Relaxed structures: P63/mmc Na3Sb(0001) on Fd-3m Ge(111)

4 cells of Na3Sb(0001) on 7 of Ge(111), with [2-1-10] along [2-31]; the film is strained by −0.1% and −0.1% in the plane and +0.3% along its normal. The learned potential PET-MAD placed the film on the substrate, for up to three pairs of terminations. DFT then relaxed up to 6 Å on each side of the interface, with the rest of the substrate held and the rest of the film rigid, and the same atoms of each slab alone.

The interface (98 Ge, 7 H, 60 Na and 20 Sb atoms), relaxed in r2SCAN+rVV10:
185
Lattice="-2.0004 10.3944 0 -8.0016 -6.9296 0 0 0 60.48" pbc="T T F"
H -7.991 -2.309 7.452
H -3.99 -2.309 7.452
H -5.991 1.156 7.452
H -1.99 1.156 7.452
H -7.991 4.621 7.452
H -3.99 4.621 7.452
H -1.99 8.085 7.452
Ge -7.993 -2.308 8.993
Ge -3.992 -2.308 8.993
Ge -5.992 1.157 8.993
Ge -1.992 1.157 8.993
Ge -7.993 4.622 8.993
Ge -3.992 4.622 8.993
Ge -1.992 8.086 8.993
Ge -7.994 -4.618 9.772
Ge -5.993 -1.153 9.772
Ge -1.992 -1.153 9.772
Ge -7.994 2.312 9.772
Ge -3.993 2.312 9.772
Ge -5.993 5.776 9.772
Ge -1.992 5.776 9.772
Ge -7.994 -4.619 12.217
Ge -5.994 -1.154 12.217
Ge -1.993 -1.154 12.217
Ge -7.994 2.31 12.217
Ge -3.993 2.31 12.217
Ge -5.994 5.775 12.217
Ge -1.993 5.775 12.217
Ge -5.994 -3.464 13.039
Ge -7.995 0 13.039
Ge -3.994 0 13.039
Ge -9.995 3.465 13.039
Ge -5.994 3.465 13.039
Ge -1.994 3.465 13.039
Ge -3.994 6.93 13.039
Ge -6.001 -3.465 15.489
Ge -8.002 0 15.489
Ge -4.001 0 15.489
Ge 0 0 15.489
Ge -6.001 3.465 15.489
Ge -2 3.465 15.489
Ge -4.001 6.93 15.489
Ge -8.002 -2.31 16.305
Ge -4.001 -2.31 16.305
Ge -6.001 1.155 16.305
Ge -2 1.155 16.305
Ge -8.002 4.62 16.305
Ge -4.001 4.62 16.305
Ge -2 8.084 16.305
Ge -8.002 -2.31 18.755
Ge -4.001 -2.31 18.755
Ge -6.001 1.155 18.755
Ge -2 1.155 18.755
Ge -8.002 4.62 18.755
Ge -4.001 4.62 18.755
Ge -2 8.084 18.755
Ge -8.002 -4.62 19.572
Ge -6.001 -1.155 19.572
Ge -2 -1.155 19.572
Ge -8.002 2.31 19.572
Ge -4.001 2.31 19.572
Ge -6.001 5.775 19.572
Ge -2 5.775 19.572
Ge -8.002 -4.62 22.022
Ge -6.001 -1.155 22.022
Ge -2 -1.155 22.022
Ge -8.002 2.31 22.022
Ge -4.001 2.31 22.022
Ge -6.001 5.775 22.022
Ge -2 5.775 22.022
Ge -6.001 -3.465 22.838
Ge -8.002 0 22.838
Ge -4.001 0 22.838
Ge 0 0 22.838
Ge -6.001 3.465 22.838
Ge -2 3.465 22.838
Ge -4.001 6.93 22.838
Ge -6.021 -3.444 25.287
Ge -7.982 -0.022 25.302
Ge -3.982 0.013 25.284
Ge -0.035 0.001 25.3
Ge -5.989 3.489 25.305
Ge -1.997 3.473 25.301
Ge -4.007 6.911 25.291
Ge -8.028 4.635 26.038
Ge -1.995 8.058 26.049
Ge -4.002 -2.306 26.054
Ge -5.974 1.168 26.064
Ge -8.012 -2.333 26.191
Ge -2.018 1.189 26.171
Ge -3.971 4.618 26.176
Ge -3.996 -2.266 28.488
Ge -6.073 1.095 28.49
Ge -7.974 4.573 28.465
Ge -1.97 8.193 28.472
Ge -7.884 -2.317 28.702
Ge -2.067 1.159 28.675
Ge -4.022 4.694 28.683
Ge -6.092 5.845 29.349
Ge -2.003 -1.168 29.396
Ge -7.966 2.326 29.395
Ge -7.95 -4.76 29.52
Ge -5.877 -1.132 29.54
Ge -4.188 2.335 29.506
Ge -1.877 5.902 29.466
Na -2.082 3.468 31.123
Na -4.261 6.972 31.084
Na -6.92 0.706 31.519
Na -7.107 4.259 31.523
Na -1.876 9.087 31.451
Na -3.066 0.064 31.825
Na -6.753 -2.645 31.899
Sb -8.027 -5.427 32.39
Sb -1.471 6.181 32.392
Sb -4.722 2.553 32.455
Sb -4.033 -2.486 33.26
Na -4.298 5.416 33.561
Na -1.949 3.245 34.123
Na -3.234 8.595 34.235
Na -5.533 -0.089 34.273
Na -5.604 -4.766 34.354
Na -8.963 -0.621 35.685
Na -5.169 2.841 35.777
Na -8.174 -5.899 35.856
Na -4.038 -2.374 36.135
Na -7.08 -2.929 37.419
Sb -6.08 -0.042 37.419
Na -3.08 0.535 37.419
Na -8.081 2.268 37.419
Sb -2.079 3.423 37.419
Sb -7.08 5.155 37.419
Na -4.08 5.733 37.419
Sb -3.08 8.62 37.419
Na -8.081 -5.817 38.991
Na -4.08 -2.352 38.991
Na -9.081 -0.619 38.991
Na -5.08 2.845 38.991
Na -6.08 -0.042 40.575
Na -2.079 3.423 40.575
Na -7.08 5.155 40.575
Na -3.08 8.62 40.575
Sb -8.081 -5.817 42.147
Na -7.08 -2.929 42.147
Sb -4.08 -2.352 42.147
Sb -9.081 -0.619 42.147
Na -3.08 0.535 42.147
Na -8.081 2.268 42.147
Sb -5.08 2.845 42.147
Na -4.08 5.733 42.147
Na -6.08 -0.042 43.72
Na -2.079 3.423 43.72
Na -7.08 5.155 43.72
Na -3.08 8.62 43.72
Na -8.081 -5.817 45.303
Na -4.08 -2.352 45.303
Na -9.081 -0.619 45.303
Na -5.08 2.845 45.303
Na -7.08 -2.929 46.876
Sb -6.08 -0.042 46.876
Na -3.08 0.535 46.876
Na -8.081 2.268 46.876
Sb -2.079 3.423 46.876
Sb -7.08 5.155 46.876
Na -4.08 5.733 46.876
Sb -3.08 8.62 46.876
Na -8.081 -5.817 48.448
Na -4.08 -2.352 48.448
Na -9.081 -0.619 48.448
Na -5.08 2.845 48.448
Na -6.084 -0.043 49.964
Na -2.083 3.422 49.964
Na -7.085 5.154 49.964
Na -3.084 8.619 49.964
Na -7.082 -2.925 51.471
Na -3.081 0.54 51.471
Na -8.082 2.272 51.471
Na -4.081 5.737 51.471
Sb -8.083 -5.812 51.632
Sb -4.082 -2.347 51.632
Sb -9.083 -0.615 51.632
Sb -5.083 2.85 51.632
Na -6.079 -0.036 53.028
Na -2.079 3.428 53.028
Na -7.08 5.161 53.028
Na -3.079 8.626 53.028

The strained slab of P63/mmc Na3Sb(0001) alone (60 Na and 20 Sb atoms), relaxed in r2SCAN+rVV10:
80
Lattice="-2.0004 10.3944 0 -8.0016 -6.9296 0 0 0 35.84" pbc="T T F"
Na -6.08 -0.011 7.043
Na -2.103 3.424 7.042
Na -7.105 5.186 7.044
Na -3.111 8.653 7.042
Sb -8.098 -5.795 8.441
Sb -4.098 -2.328 8.435
Sb -9.1 -0.597 8.439
Sb -5.097 2.87 8.441
Na -7.097 -2.903 8.589
Na -3.098 0.559 8.642
Na -8.097 2.289 8.585
Na -4.098 5.759 8.585
Na -6.101 -0.032 10.094
Na -2.085 3.462 10.096
Na -7.084 5.166 10.096
Na -3.077 8.629 10.097
Na -8.09 -5.796 11.609
Na -4.088 -2.337 11.611
Na -9.086 -0.599 11.614
Na -5.09 2.861 11.613
Na -7.086 -2.913 13.189
Sb -6.086 -0.026 13.189
Na -3.085 0.552 13.189
Na -8.086 2.284 13.189
Sb -2.085 3.439 13.189
Sb -7.086 5.172 13.189
Na -4.085 5.749 13.189
Sb -3.085 8.636 13.189
Na -8.086 -5.8 14.761
Na -4.085 -2.336 14.761
Na -9.086 -0.603 14.761
Na -5.086 2.862 14.761
Na -6.086 -0.026 16.345
Na -2.085 3.439 16.345
Na -7.086 5.172 16.345
Na -3.085 8.636 16.345
Sb -8.086 -5.8 17.917
Na -7.086 -2.913 17.917
Sb -4.085 -2.336 17.917
Sb -9.086 -0.603 17.917
Na -3.085 0.552 17.917
Na -8.086 2.284 17.917
Sb -5.086 2.862 17.917
Na -4.085 5.749 17.917
Na -6.086 -0.026 19.489
Na -2.085 3.439 19.489
Na -7.086 5.172 19.489
Na -3.085 8.636 19.489
Na -8.086 -5.8 21.073
Na -4.085 -2.336 21.073
Na -9.086 -0.603 21.073
Na -5.086 2.862 21.073
Na -7.086 -2.913 22.645
Sb -6.086 -0.026 22.645
Na -3.085 0.552 22.645
Na -8.086 2.284 22.645
Sb -2.085 3.439 22.645
Sb -7.086 5.172 22.645
Na -4.085 5.749 22.645
Sb -3.085 8.636 22.645
Na -8.086 -5.8 24.218
Na -4.085 -2.336 24.218
Na -9.086 -0.603 24.218
Na -5.086 2.862 24.218
Na -6.09 -0.027 25.734
Na -2.089 3.438 25.734
Na -7.09 5.17 25.734
Na -3.089 8.635 25.734
Na -7.087 -2.909 27.241
Na -3.087 0.556 27.241
Na -8.088 2.289 27.241
Na -4.087 5.753 27.241
Sb -8.089 -5.796 27.402
Sb -4.088 -2.331 27.402
Sb -9.089 -0.599 27.402
Sb -5.088 2.866 27.402
Na -6.085 -0.02 28.798
Na -2.084 3.445 28.798
Na -7.085 5.177 28.798
Na -3.084 8.642 28.798
